Relaxed point defects in Li6CdGe3Te2Se4S4 (C2)

Each is one defect in a periodic cell, named by the atoms that it adds and removes. Nearby atoms may have rearranged, and its site needn't be the most stable one. Unless it was free, the lattice is the bulk crystal's, which may come from another functional.

Se in place of one Ge atom (Cd3Ge8Li18S12Se13Te6, charge +1, atomic moments summing to 0.6 μB), loosely relaxed in r2SCAN:
60
Lattice="6.3142 -8.8282 0.0111 6.3142 8.8282 0.0111 -0.0224 0 12.8191" pbc="T T T"
Ge 6.299 2.548 0.106
Se 6.381 -3.438 0.39
Se 10.77 -1.351 0.716
Se 4.483 1.266 0.684
Se 4.283 -4.345 0.874
Li 2.927 3.191 1.316
Li 2.59 -2.575 1.387
Li 9.081 0.381 1.354
Te 6.995 -7.345 1.945
Te 6.893 4.288 1.99
Te 6.907 -1.604 2.099
Li 4.829 6.083 2.746
Li 4.84 -5.809 2.833
Li 4.789 0.136 2.866
S 9.435 -4.321 3.368
S 3.035 -1.374 3.356
S 9.347 1.536 3.408
Ge 1.296 -0.168 3.919
Ge 7.68 -3.198 4.048
Ge 7.597 2.719 3.996
S 5.859 -4.39 4.497
S 5.812 1.505 4.533
S 5.8 7.465 4.45
Li 3.866 -3.03 4.907
Li 10.177 -0.03 5.041
Li 3.875 2.911 5.004
Se 2.02 1.281 5.641
Se 8.285 4.245 5.666
Se 8.371 -1.709 5.756
Cd 6.247 5.812 6.388
Cd 6.344 -5.974 6.453
Cd 6.309 -0.16 6.453
Se 4.265 -1.734 7.037
Se 10.591 1.342 7.144
Se 4.215 4.238 7.177
Li 2.406 -0.132 7.689
Li 8.75 2.992 7.823
Li 8.681 -2.975 7.954
S 6.785 1.611 8.302
S 6.731 7.455 8.33
S 6.734 -4.366 8.411
Ge 4.891 2.642 8.777
Ge 4.945 -3.094 8.861
Ge 11.297 -0.095 8.869
S 3.167 1.437 9.331
S 9.494 -1.212 9.409
S 3.142 -4.234 9.466
Li 7.894 -5.756 10.022
Li 7.738 0.281 10.023
Li 7.781 6.222 10.047
Te 5.706 -1.495 10.738
Te 5.692 -7.328 10.866
Te 5.327 4.208 10.99
Li 3.571 0.202 11.376
Li 9.907 3.376 11.478
Li 9.475 -2.007 11.569
Se 9.243 -4.477 11.796
Se 8.224 1.582 12.125
Se 1.809 -1.433 12.164
Ge 6.295 8.668 12.822

Te in place of one Li atom (Cd3Ge9Li17S12Se12Te7, charge +1), loosely relaxed in r2SCAN:
60
Lattice="6.3142 -8.8282 0.0111 6.3142 8.8282 0.0111 -0.0224 0 12.8191" pbc="T T T"
Ge 6.291 2.875 0.039
Ge 6.31 8.567 0.04
Se 4.446 -4.489 0.59
Se 10.687 -1.366 0.665
Se 4.212 1.825 0.755
Te 2.969 4.061 1.207
Li 2.82 -2.68 1.371
Li 9.095 0.411 1.43
Te 7.09 -1.705 1.909
Te 7.038 -7.489 1.988
Te 6.995 4.41 2.036
Li 4.965 -5.75 2.706
Li 4.9 6.138 2.724
Li 4.874 0.112 2.75
S 3.152 -1.42 3.382
S 9.474 1.62 3.407
S 9.625 -4.159 3.858
Ge 1.351 -0.274 3.943
Ge 7.678 2.736 3.978
Ge 7.657 -3.139 4.099
S 5.884 1.485 4.428
S 5.881 -4.396 4.481
S 5.857 7.384 4.508
Li 3.894 -3.043 4.997
Li 10.227 -0.044 5.005
Li 3.953 2.736 5.124
Se 8.284 -1.581 5.741
Se 2.035 1.206 5.671
Se 8.311 4.213 5.702
Cd 6.323 -6.044 6.407
Cd 6.263 5.759 6.449
Cd 6.222 -0.075 6.469
Se 4.234 -1.709 7.139
Se 10.603 1.266 7.161
Se 4.257 4.163 7.208
Li 2.399 -0.086 7.833
Li 8.738 2.887 7.821
Li 8.724 -2.978 7.851
S 6.744 -4.336 8.311
S 6.775 1.548 8.38
S 6.747 7.402 8.38
Ge 4.921 -3.176 8.86
Ge 11.274 -0.197 8.894
Ge 4.968 2.722 8.929
S 9.469 -1.319 9.425
S 3.167 -4.345 9.455
S 3.227 1.504 9.478
Li 7.663 -5.93 9.859
Li 7.708 0.164 10.088
Li 7.788 6.064 10.083
Te 5.558 -1.502 10.834
Te 5.638 4.414 10.845
Te 5.618 -7.434 10.885
Li 9.908 -2.485 11.406
Li 9.722 3.124 11.446
Li 3.387 0.323 11.523
Se 8.088 -4.234 11.656
Se 1.829 -1.502 12.196
Se 7.942 1.405 12.272
Ge 6.208 -3.209 12.703

Te in place of one Li atom (Cd3Ge9Li17S12Se12Te7, charge +3), loosely relaxed in r2SCAN:
60
Lattice="6.3142 -8.8282 0.0111 6.3142 8.8282 0.0111 -0.0224 0 12.8191" pbc="T T T"
Ge 6.379 8.527 0.014
Ge 6.055 -3.063 0.106
Se 4.439 1.597 0.641
Se 4.287 -4.409 0.689
Se 10.697 -1.5 0.661
Te 3.893 4.324 0.9
Li 2.757 -2.537 1.475
Li 9.049 0.276 1.459
Te 7.063 -7.471 1.925
Te 7.002 4.286 1.927
Te 6.841 -1.437 1.977
Li 4.94 -5.792 2.689
Li 4.7 0.262 2.858
Li 4.862 6.397 2.939
S 9.452 -4.202 3.305
S 9.451 1.592 3.367
S 3.108 -1.361 3.466
Ge 7.498 -3.051 3.909
Ge 1.357 -0.149 3.989
Ge 7.688 2.703 4.016
S 5.856 -4.394 4.429
S 5.894 1.499 4.497
S 5.872 7.541 4.63
Li 3.905 -3.016 5.011
Li 4.008 2.887 5.032
Li 10.219 0.065 5.069
Se 8.391 -1.722 5.608
Se 2.078 1.377 5.642
Se 8.337 4.227 5.67
Cd 6.365 -5.953 6.473
Cd 6.341 -0.141 6.451
Cd 6.345 5.792 6.482
Se 4.318 -1.692 7.149
Se 10.632 1.345 7.201
Se 4.293 4.226 7.172
Li 2.441 -0.02 7.748
Li 8.704 -3.03 7.782
Li 8.726 2.915 7.833
S 6.781 -4.336 8.438
S 6.775 1.544 8.366
S 6.819 7.452 8.371
Ge 11.311 -0.202 8.846
Ge 4.934 2.686 8.835
Ge 4.94 -3.163 8.88
S 9.496 -1.356 9.306
S 3.17 -4.307 9.454
S 3.182 1.538 9.45
Li 7.718 -5.844 10.046
Li 7.782 0.145 10.006
Li 7.796 6.103 10.06
Te 5.618 -7.506 10.906
Te 5.647 -1.527 10.868
Te 5.678 4.286 10.868
Li 9.564 -2.425 11.36
Li 3.425 0.252 11.424
Li 9.873 3.24 11.415
Se 8.316 1.349 12.139
Se 1.863 -1.567 12.203
Se 7.961 -4.414 12.277
Ge 6.513 2.603 12.727

Te in place of one Li atom (Cd3Ge9Li17S12Se12Te7, charge -1), loosely relaxed in r2SCAN:
60
Lattice="6.3142 -8.8282 0.0111 6.3142 8.8282 0.0111 -0.0224 0 12.8191" pbc="T T T"
Ge 6.314 8.601 0.044
Se 4.714 1.144 0.522
Se 4.418 -4.327 0.58
Se 10.792 -1.494 0.678
Te 9.089 -4.493 1.393
Li 2.717 -2.646 1.361
Li 9.098 0.251 1.394
Te 7.153 -7.411 1.922
Te 7.051 -1.619 2.045
Te 6.957 4.272 1.965
Li 5.017 -5.69 2.643
Li 4.905 6.029 2.724
Li 4.904 0.069 2.754
S 3.095 -1.399 3.368
S 9.507 1.598 3.372
Ge 1.316 -0.211 3.899
Ge 7.696 2.718 3.921
S 9.578 -4.085 3.953
Ge 7.66 -2.988 4.214
S 5.883 1.505 4.436
S 5.875 -4.325 4.497
S 5.821 7.415 4.452
Li 3.868 -3.033 4.945
Li 10.177 -0.049 5.028
Li 3.919 2.763 5.099
Se 1.995 1.232 5.674
Se 8.323 4.188 5.67
Se 8.292 -1.511 5.96
Cd 6.305 -5.981 6.384
Cd 6.304 5.799 6.385
Cd 6.218 0.001 6.493
Se 4.232 -1.66 7.04
Se 10.629 1.264 7.173
Se 4.324 4.202 7.188
Li 2.415 -0.062 7.814
Li 8.759 2.889 7.822
Li 8.78 -2.99 7.932
S 6.756 -4.3 8.282
S 6.797 1.568 8.422
S 6.783 7.399 8.368
Ge 4.949 -3.086 8.799
Ge 11.317 -0.192 8.916
Ge 4.997 2.773 8.94
S 3.186 -4.275 9.371
S 3.187 1.608 9.4
S 9.556 -1.351 9.513
Li 7.678 -5.787 9.891
Li 7.76 6.042 10.116
Li 7.767 0.146 10.154
Te 5.476 -1.397 10.707
Te 5.692 -7.407 10.843
Te 5.678 4.305 10.937
Li 3.356 0.395 11.42
Li 9.936 3.32 11.368
Li 9.946 -2.618 11.469
Se 7.987 -4.156 11.756
Se 1.842 -1.445 12.166
Se 8.375 1.531 12.154
Ge 6.165 -2.979 12.71
Ge 6.406 2.563 12.817

Te in place of one Li atom (Cd3Ge9Li17S12Se12Te7, charge -3), loosely relaxed in r2SCAN:
60
Lattice="6.3142 -8.8282 0.0111 6.3142 8.8282 0.0111 -0.0224 0 12.8191" pbc="T T T"
Se 4.585 1.567 0.635
Se 10.829 -1.177 0.663
Se 4.77 -4.361 0.78
Li 2.946 -2.629 1.131
Li 2.975 3.351 1.369
Li 9.223 0.703 1.544
Te 7.139 4.587 1.597
Te 7.181 -7.327 1.923
Te 7.2 -1.406 1.897
Li 5.023 6.054 2.555
Li 4.793 -0.009 2.696
S 2.966 -1.523 3.308
S 9.586 -4.223 3.412
Te 10.356 2.397 3.462
S 8.165 1.396 3.761
Ge 1.272 -0.23 3.854
Ge 7.806 -3.02 3.95
Ge 6.582 3.079 4.234
S 5.978 -4.176 4.317
S 5.735 7.46 4.388
S 5.163 1.113 4.694
Li 3.749 -3.214 4.903
Li 10.158 0.113 5.014
Li 3.606 2.83 5.04
Se 1.751 1.237 5.666
Se 8.456 -1.649 5.79
Se 8.197 4.286 5.935
Cd 6.006 -5.954 6.15
Cd 6.286 -0.232 6.414
Cd 6.252 5.896 6.396
Se 4.196 4.244 7.109
Se 4.261 -1.805 7.185
Se 10.471 1.302 7.291
Li 2.444 -0.052 7.763
Li 8.689 -2.997 7.929
Li 8.656 3.015 7.984
S 6.722 -4.43 8.284
S 6.758 1.509 8.312
S 6.741 7.498 8.365
Ge 4.968 2.757 8.781
Ge 4.983 -3.197 8.935
Ge 11.281 -0.129 8.972
S 3.216 1.57 9.396
S 9.556 -1.36 9.563
S 3.252 -4.327 9.672
Li 7.832 -5.676 10.035
Li 7.787 6.083 10.032
Li 7.83 0.238 10.055
Te 5.725 4.321 10.735
Te 5.798 -1.503 10.797
Te 5.729 -7.308 10.88
Li 3.719 0.406 11.413
Li 10.071 -2.584 11.542
Li 9.959 3.313 11.707
Se 2.001 -1.307 11.996
Se 8.383 -4.338 12.112
Se 8.273 1.501 12.154
Ge 6.497 -3.131 12.807
Ge 0.151 -0.129 12.796
Ge 6.439 2.795 12.784

Te in place of one Li atom (Cd3Ge9Li17S12Se12Te7, charge +2, atomic moments summing to 0.6 μB), loosely relaxed in r2SCAN:
60
Lattice="6.3142 -8.8282 0.0111 6.3142 8.8282 0.0111 -0.0224 0 12.8191" pbc="T T T"
Ge 6.131 -3.096 0.109
Se 4.576 1.244 0.455
Se 4.338 -4.405 0.671
Se 10.768 -1.419 0.681
Te 3.132 3.448 1.238
Li 2.633 -2.682 1.446
Li 9.114 0.334 1.396
Te 6.871 -7.441 1.988
Te 6.942 -1.491 2.013
Te 6.856 4.265 1.983
Li 4.772 -5.661 2.786
Li 4.808 0.141 2.794
Li 4.902 6.179 2.765
S 3.076 -1.369 3.378
S 9.397 1.572 3.391
S 9.431 -4.099 3.588
Ge 1.332 -0.206 3.991
Ge 7.615 2.705 3.975
Ge 7.503 -3.043 4.057
S 5.788 -4.342 4.512
S 5.796 1.517 4.476
S 5.83 7.461 4.518
Li 3.831 -2.968 5.028
Li 10.18 -0.013 5.032
Li 3.907 2.901 5.076
Se 8.281 -1.606 5.735
Se 2.011 1.318 5.654
Se 8.298 4.205 5.662
Cd 6.316 5.793 6.448
Cd 6.294 -5.982 6.465
Cd 6.242 -0.056 6.47
Se 4.27 -1.674 7.177
Se 10.595 1.283 7.176
Se 4.28 4.242 7.175
Li 8.724 -2.975 7.846
Li 2.407 -0.029 7.78
Li 8.732 2.919 7.829
S 6.783 -4.345 8.384
S 6.779 1.559 8.381
S 6.807 7.426 8.369
Ge 4.952 -3.173 8.869
Ge 11.31 -0.211 8.859
Ge 4.962 2.739 8.865
S 9.535 -1.362 9.438
S 3.188 1.572 9.403
S 3.182 -4.308 9.458
Li 7.747 -5.801 10.027
Li 7.829 0.191 10.054
Li 7.748 6.044 10.097
Te 5.674 -7.443 10.844
Te 5.708 -1.557 10.84
Te 5.625 4.317 10.869
Li 3.472 0.141 11.245
Li 9.917 -2.519 11.444
Li 9.893 3.24 11.416
Se 8.078 -4.232 12.082
Se 1.866 -1.511 12.203
Se 8.271 1.463 12.161
Ge 6.416 2.676 12.748
Ge 6.319 8.554 12.777

Te in place of one Li atom (Cd3Ge9Li17S12Se12Te7, charge -2, atomic moments summing to 0.6 μB), loosely relaxed in r2SCAN:
60
Lattice="6.3142 -8.8282 0.0111 6.3142 8.8282 0.0111 -0.0224 0 12.8191" pbc="T T T"
Se 10.824 -1.21 0.65
Se 4.533 1.558 0.57
Se 4.702 -4.378 0.754
Li 2.881 -2.704 1.311
Li 2.985 3.4 1.349
Li 9.274 0.674 1.472
Te 6.991 4.458 1.77
Te 7.258 -7.363 1.903
Te 7.151 -1.393 1.868
Li 4.944 6.118 2.579
Li 4.808 0.102 2.673
S 9.548 -4.171 3.398
S 3.072 -1.461 3.387
Te 10.479 2.339 3.434
S 8.34 1.256 3.751
Ge 7.761 -2.985 3.931
Ge 1.321 -0.219 3.873
Ge 6.887 2.95 4.2
S 5.971 -4.195 4.31
S 5.8 7.431 4.397
S 5.217 1.398 4.636
Li 3.798 -3.204 4.914
Li 10.237 0.04 5.075
Li 3.515 2.958 5.067
Se 1.795 1.241 5.687
Se 8.369 -1.618 5.784
Se 8.202 4.259 5.911
Cd 6.051 -5.944 6.178
Cd 6.202 -0.155 6.369
Cd 6.239 5.882 6.42
Se 4.227 -1.783 7.141
Se 4.193 4.274 7.143
Se 10.509 1.295 7.288
Li 2.426 -0.049 7.786
Li 8.669 -2.959 7.923
Li 8.673 2.956 7.98
S 6.727 -4.406 8.275
S 6.726 1.519 8.301
S 6.752 7.474 8.375
Ge 4.945 2.763 8.809
Ge 4.991 -3.165 8.901
Ge 11.289 -0.144 8.977
S 3.191 1.581 9.407
S 3.254 -4.31 9.598
S 9.542 -1.346 9.553
Li 7.817 -5.654 10.035
Li 7.793 6.068 10.038
Li 7.819 0.248 10.051
Te 5.703 4.355 10.746
Te 5.769 -1.485 10.78
Te 5.767 -7.35 10.886
Li 3.64 0.313 11.398
Li 10.005 -2.587 11.528
Li 9.993 3.321 11.622
Se 8.315 -4.33 12.12
Se 1.972 -1.454 12.093
Se 8.281 1.548 12.134
Ge 6.397 2.768 12.746
Ge 6.422 -3.129 12.796
Ge 0.16 -0.178 12.813

Te in place of one Cd atom (Cd2Ge9Li18S12Se12Te7, charge +1, atomic moments summing to 0.6 μB), loosely relaxed in r2SCAN:
60
Lattice="6.3142 -8.8282 0.0111 6.3142 8.8282 0.0111 -0.0224 0 12.8191" pbc="T T T"
Ge 6.313 -3.172 0.015
Ge 6.31 2.682 0.015
Ge 6.314 8.553 0.014
Se 4.468 -4.406 0.668
Se 10.739 -1.453 0.651
Se 4.418 1.505 0.658
Li 2.765 -2.701 1.337
Li 9.14 0.358 1.374
Li 2.759 3.271 1.374
Te 6.982 -1.452 1.926
Te 6.953 -7.46 1.965
Te 6.971 4.333 1.966
Li 4.825 0.168 2.73
Li 4.895 6.032 2.681
Li 4.868 -5.708 2.773
S 3.115 -1.438 3.333
S 9.463 -4.257 3.366
S 9.436 1.589 3.406
Ge 1.287 -0.336 3.808
Ge 7.766 -2.988 3.893
Ge 7.64 2.733 3.942
S 5.957 -4.213 4.434
S 5.826 1.534 4.46
S 5.81 7.356 4.455
Li 3.856 -2.986 5.031
Li 10.238 -0.008 5.013
Li 3.89 2.934 4.98
Se 1.971 1.175 5.532
Se 8.371 -1.597 5.703
Se 8.329 4.192 5.685
Te 6.319 -5.963 6.422
Cd 6.298 -0.059 6.424
Cd 6.299 5.748 6.423
Se 4.227 -1.597 7.143
Se 4.269 4.193 7.158
Se 10.646 1.193 7.309
Li 8.743 -2.984 7.816
Li 2.365 -0.01 7.836
Li 8.712 2.936 7.863
S 6.645 -4.206 8.415
S 6.774 1.537 8.386
S 6.79 7.358 8.39
Ge 4.959 2.735 8.9
Ge 4.834 -2.988 8.953
Ge 11.318 -0.324 9.034
S 3.163 1.592 9.438
S 3.137 -4.256 9.479
S 9.484 -1.421 9.5
Li 7.733 -5.702 10.072
Li 7.769 0.173 10.117
Li 7.704 6.032 10.161
Te 5.647 -7.453 10.885
Te 5.617 -1.453 10.924
Te 5.628 4.331 10.878
Li 9.832 -2.692 11.495
Li 3.46 0.364 11.469
Li 9.838 3.273 11.47
Se 8.136 -4.402 12.176
Se 1.866 -1.449 12.188
Se 8.18 1.507 12.188

Te in place of one Ge atom (Cd3Ge8Li18S12Se12Te7, charge +2), loosely relaxed in r2SCAN:
60
Lattice="6.3142 -8.8282 0.0111 6.3142 8.8282 0.0111 -0.0224 0 12.8191" pbc="T T T"
Te 6.32 -3.352 0.045
Ge 6.321 8.663 0.018
Ge 6.296 2.557 0.141
Se 4.144 -4.326 0.749
Se 10.78 -1.359 0.723
Se 4.501 1.248 0.72
Li 2.948 3.137 1.312
Li 9.168 0.435 1.357
Li 2.559 -2.498 1.472
Te 6.984 -7.33 1.955
Te 6.905 4.296 2.01
Te 7.003 -1.5 2.059
Li 4.812 -5.764 2.787
Li 4.833 6.077 2.755
Li 4.818 0.136 2.897
S 9.425 -4.345 3.325
S 3.052 -1.339 3.438
S 9.37 1.559 3.423
Ge 7.677 -3.216 3.988
Ge 1.294 -0.141 3.96
Ge 7.612 2.727 4.007
S 5.821 -4.334 4.454
S 5.825 1.516 4.546
S 5.808 7.471 4.456
Li 3.848 -2.992 5.003
Li 10.189 -0.027 5.033
Li 3.875 2.914 4.993
Se 8.364 -1.719 5.676
Se 1.996 1.328 5.664
Se 8.282 4.243 5.687
Cd 6.301 -5.936 6.409
Cd 6.36 -0.133 6.442
Cd 6.245 5.811 6.388
Se 10.585 1.355 7.133
Se 4.315 -1.688 7.162
Se 4.232 4.207 7.184
Li 2.36 -0.114 7.686
Li 8.731 2.958 7.828
Li 8.702 -2.984 7.892
S 6.718 7.444 8.333
S 6.755 -4.372 8.423
S 6.788 1.574 8.365
Ge 11.288 -0.099 8.845
Ge 4.896 2.626 8.793
Ge 4.93 -3.194 8.858
S 9.483 -1.233 9.365
S 3.21 1.377 9.36
S 3.125 -4.271 9.49
Li 7.919 -5.82 10
Li 7.764 0.247 10.066
Li 7.795 6.244 10.059
Te 5.611 -1.512 10.823
Te 5.698 -7.346 10.858
Te 5.327 4.196 11.004
Li 9.858 3.239 11.436
Li 9.71 -2.078 11.492
Li 3.426 0.33 11.486
Se 9.252 -4.515 11.782
Se 8.177 1.529 12.15
Se 1.812 -1.443 12.2

Te in place of one Ge atom (Cd3Ge8Li18S12Se12Te7, charge +1, atomic moments summing to 0.6 μB), loosely relaxed in r2SCAN:
60
Lattice="6.3142 -8.8282 0.0111 6.3142 8.8282 0.0111 -0.0224 0 12.8191" pbc="T T T"
Ge 6.339 8.661 0.02
Ge 6.265 2.572 0.111
Se 4.261 -4.438 0.667
Se 10.792 -1.343 0.741
Se 4.466 1.271 0.718
Li 2.656 -2.606 1.381
Li 9.132 0.417 1.411
Li 2.922 3.189 1.357
Te 6.992 -7.341 1.96
Te 6.911 4.298 1.989
Te 7.097 -1.427 2.265
Li 4.856 -5.733 2.774
Li 4.848 6.07 2.757
Li 4.857 0.117 2.884
S 9.463 -4.324 3.41
S 3.054 -1.371 3.352
S 9.409 1.603 3.449
Ge 1.309 -0.175 3.919
Ge 7.616 2.741 3.998
Ge 7.727 -3.164 4.078
S 5.873 -4.34 4.468
S 5.812 7.465 4.456
S 5.833 1.532 4.552
Li 3.864 -3.019 4.911
Li 10.168 -0.042 5.048
Li 3.883 2.907 5.035
Se 2.017 1.271 5.647
Se 8.281 4.265 5.673
Se 8.403 -1.732 5.839
Cd 6.325 -5.978 6.382
Cd 6.361 -0.132 6.446
Cd 6.241 5.816 6.399
Se 4.282 -1.701 7.031
Se 10.594 1.343 7.137
Se 4.227 4.228 7.207
Li 2.389 -0.128 7.709
Li 8.712 2.95 7.8
Li 8.688 -3.025 7.999
S 6.726 7.441 8.346
S 6.712 -4.405 8.385
S 6.758 1.595 8.365
Ge 4.894 -3.178 8.764
Ge 4.879 2.665 8.841
Ge 11.291 -0.106 8.857
S 3.089 -4.255 9.418
S 9.487 -1.226 9.406
S 3.161 1.429 9.365
Li 7.854 -5.779 10.05
Li 7.735 0.253 10.058
Li 7.693 6.154 10.091
Te 5.601 -1.508 10.633
Te 5.68 -7.358 10.862
Te 5.324 4.236 11.011
Li 3.497 0.278 11.439
Li 9.823 3.242 11.372
Li 9.694 -2.077 11.532
Se 9.012 -4.44 11.878
Se 1.823 -1.443 12.174
Se 8.155 1.513 12.167
Te 6.363 -3.262 12.796

Li in place of one S atom (Cd3Ge9Li19S11Se12Te6, charge +1), relaxed in r2SCAN:
60
Lattice="6.3142 -8.8282 0.0111 6.3142 8.8282 0.0111 -0.0224 0 12.8191" pbc="T T T"
Ge 6.362 8.71 0.045
Ge 6.32 -3.202 0.116
Ge 6.356 2.773 0.064
Se 4.403 -4.446 0.733
Se 10.71 -1.167 0.746
Se 4.491 1.542 0.655
Li 10.425 1.783 0.944
Li 2.77 -2.606 1.424
Li 2.904 3.339 1.476
Li 8.603 0.091 1.665
Te 7.006 -7.263 2.023
Te 6.929 4.467 2.009
Te 6.788 -1.775 2.212
Li 4.916 0.246 2.744
Li 4.743 6.191 2.798
Li 4.953 -5.442 3.045
S 9.5 1.708 3.319
S 3.089 -1.215 3.356
S 9.488 -4.273 3.483
Ge 7.673 2.839 3.926
Ge 1.298 -0.105 3.968
Ge 7.487 -3.581 4.274
S 5.957 1.562 4.498
S 5.848 7.499 4.521
Li 10.172 0.007 4.998
Li 4.013 2.959 4.996
Li 3.634 -2.665 5.11
Se 8.379 -1.685 5.624
Se 2.058 1.369 5.677
Se 8.413 4.264 5.678
Cd 6.515 -0.068 6.47
Cd 6.351 5.852 6.456
Cd 6.429 -6.148 6.797
Se 4.396 -1.562 7.204
Se 10.585 1.271 7.228
Se 4.368 4.25 7.188
Li 8.841 -2.849 7.811
Li 2.5 0.028 7.848
Li 8.752 2.961 7.858
S 6.846 -4.238 8.357
S 6.851 1.572 8.448
S 6.828 7.507 8.397
Ge 5.013 -3.068 8.923
Ge 5.041 2.787 8.921
Ge 11.306 -0.188 8.973
S 3.218 -4.223 9.425
S 3.239 1.657 9.47
S 9.564 -1.355 9.579
Li 7.871 -5.575 10.115
Li 7.811 6.153 10.135
Li 7.8 0.179 10.201
Te 5.717 -7.311 10.862
Te 5.731 4.404 10.901
Te 5.664 -1.546 10.957
Li 9.779 3.333 11.42
Li 3.566 0.373 11.457
Li 9.888 -2.603 11.614
Se 1.871 -1.361 12.247
Se 8.185 -4.382 12.281
Se 8.22 1.491 12.342

Li in place of one S atom (Cd3Ge9Li19S11Se12Te6, charge +3), loosely relaxed in r2SCAN:
60
Lattice="6.3142 -8.8282 0.0111 6.3142 8.8282 0.0111 -0.0224 0 12.8191" pbc="T T T"
Ge 6.32 -3.302 0.028
Ge 6.295 8.709 0.043
Ge 6.312 2.71 0.068
Se 4.427 1.423 0.6
Se 4.368 -4.323 0.661
Se 10.752 -1.355 0.669
Li 2.691 -2.551 1.414
Li 9.282 0.529 1.481
Li 2.84 3.101 1.532
Te 7.113 -1.539 1.914
Te 6.88 -7.333 2.082
Te 6.889 4.321 2.077
Li 4.749 -5.603 2.73
Li 4.843 0.167 2.73
Li 5.241 6.391 2.687
S 3.077 -1.308 3.434
S 9.459 1.671 3.516
Ge 1.326 -0.13 4.015
Ge 7.014 -2.675 4.144
Ge 7.643 2.759 4.061
S 5.683 -4.294 4.529
S 5.887 1.447 4.491
S 5.856 7.509 4.628
Li 3.659 -2.899 5.128
Li 10.212 0.042 5.069
Li 4.148 2.665 5.458
Se 8.282 -1.632 5.718
Se 1.986 1.439 5.665
Se 8.257 4.218 5.805
Cd 6.208 -6.015 6.529
Cd 6.233 0.022 6.607
Cd 6.324 5.853 6.586
Se 4.253 -1.589 7.246
Se 10.528 1.277 7.254
Se 4.27 4.292 7.31
Li 8.706 -2.902 7.941
Li 2.416 0.13 7.886
Li 8.719 2.959 7.957
S 6.752 -4.284 8.284
S 6.85 7.522 8.447
S 6.754 1.609 8.516
Ge 4.958 -3.122 8.914
Ge 11.333 -0.163 8.955
Ge 4.984 2.849 9.058
S 3.185 -4.229 9.529
S 9.578 -1.328 9.546
S 3.198 1.665 9.644
Li 7.773 -5.491 10.008
Li 7.93 0.286 10.135
Li 7.832 6.194 10.202
Te 5.951 -1.647 10.845
Te 5.651 -7.301 10.897
Te 5.717 4.436 10.992
Li 3.995 0.054 11.278
Li 9.862 -2.645 11.511
Li 9.777 3.253 11.496
Li 2.186 1.677 11.975
Se 1.925 -1.197 12.237
Se 8.261 -4.492 12.349
Se 8.148 1.463 12.31

Li in place of one S atom (Cd3Ge9Li19S11Se12Te6, charge -1), relaxed in r2SCAN:
60
Lattice="6.3142 -8.8282 0.0111 6.3142 8.8282 0.0111 -0.0224 0 12.8191" pbc="T T T"
Ge 6.432 -3.094 0.026
Se 4.446 1.554 0.608
Se 10.797 -1.426 0.68
Se 4.593 -4.32 0.921
Li 9.147 0.392 1.245
Li 2.68 -2.684 1.385
Li 2.847 3.353 1.427
Te 7.109 -1.365 1.812
Te 7.086 -7.489 1.984
Te 6.946 4.327 1.993
Li 4.887 0.147 2.638
Li 4.856 6.077 2.763
Li 4.877 -6.012 2.935
Li 5.222 -2.976 2.977
S 3.198 -1.496 3.426
S 9.298 1.461 3.372
S 9.522 -4.284 3.454
Ge 1.412 -0.23 4.002
Ge 7.56 2.665 3.951
Ge 7.624 -3.23 4.086
S 5.77 1.449 4.468
S 5.907 7.392 4.468
Li 3.843 2.839 4.999
Li 10.293 0.038 5.129
Li 3.511 -3.028 5.305
Cd 5.754 -5.396 5.636
Se 1.906 1.324 5.635
Se 8.483 -1.614 5.736
Se 8.147 4.076 5.767
Cd 6.428 -0.145 6.417
Cd 6.181 5.771 6.462
Se 4.295 -1.617 7.185
Se 4.207 4.161 7.183
Se 10.733 1.327 7.252
Li 2.328 0.027 7.784
Li 8.675 -2.95 7.865
Li 8.802 2.804 7.939
S 6.712 -4.352 8.177
S 6.757 1.502 8.393
S 6.747 7.38 8.387
Ge 5.011 -3.153 8.858
Ge 11.236 -0.224 8.911
Ge 4.952 2.712 8.897
S 3.239 -4.296 9.505
S 3.177 1.566 9.487
S 9.498 -1.424 9.553
Li 7.717 -5.668 9.942
Li 7.771 0.143 10.125
Li 7.786 6.047 10.081
Te 5.665 4.366 10.835
Te 5.688 -7.441 10.88
Te 5.646 -1.551 10.868
Li 9.876 -2.691 11.522
Li 3.544 0.289 11.46
Li 9.979 3.377 11.588
Se 8.254 1.624 12.104
Se 8.161 -4.449 12.16
Se 1.895 -1.484 12.178
Ge 6.327 2.726 12.789
Ge 6.343 8.583 12.821

Li in place of one S atom (Cd3Ge9Li19S11Se12Te6, charge -3), relaxed in r2SCAN:
60
Lattice="6.3142 -8.8282 0.0111 6.3142 8.8282 0.0111 -0.0224 0 12.8191" pbc="T T T"
Ge 6.298 -3.304 0.055
Ge 12.433 -0.036 0.411
Se 4.361 -4.433 0.671
Se 10.635 -1.649 0.728
Se 4.559 1.575 0.759
Li 8.945 0.098 1.395
Li 2.838 -2.443 1.499
Te 6.903 -1.72 1.996
Te 6.96 4.433 1.973
Te 7.781 -6.525 2.469
Li 4.974 -5.754 2.807
Li 5.06 0.116 2.763
Li 5.017 6.353 2.967
Li 4.159 3.166 3.086
S 9.33 1.604 3.31
S 3.2 -1.104 3.57
Ge 7.626 2.83 3.952
Ge 7.567 -3.505 4.086
Ge 1.616 0.36 4.101
S 6.044 8.033 4.369
S 5.76 1.678 4.48
S 5.421 -4.336 4.668
Li 10.03 -0.014 4.972
Se 4.106 5.057 5.049
Li 3.728 -2.818 5.17
Se 7.964 -1.403 5.506
Se 8.245 4.255 5.754
Li 4.302 2.881 6.062
Cd 6.274 6.05 6.071
Se 2.111 1.463 6.19
Cd 6.118 -5.98 6.439
Cd 6.146 0.002 6.574
Se 10.45 1.224 7.139
Li 8.791 -2.858 7.313
Se 4.108 -1.569 7.336
Li 8.585 2.871 7.933
S 6.784 -4.257 8.277
Li 2.281 0.002 8.253
S 6.682 7.296 8.302
S 6.665 1.476 8.543
Ge 11.204 -0.283 8.833
Ge 4.736 2.791 8.83
Ge 4.965 -3.116 8.902
S 9.493 -1.589 9.328
S 3.194 -4.279 9.493
S 3.13 1.541 9.923
Li 7.555 -5.748 10.004
Li 7.871 0.073 10.071
Li 7.786 6.161 10.26
Te 5.528 -7.577 10.794
Te 5.701 4.361 10.849
Te 5.785 -1.617 10.89
Li 9.93 3.194 11.426
Li 9.849 -2.768 11.471
Li 3.813 0.019 11.619
Se 8.113 -4.532 12.148
Se 8.255 1.489 12.189
Se 1.794 -1.27 12.352
Li 2.101 1.76 12.508
Ge 6.379 2.738 12.762
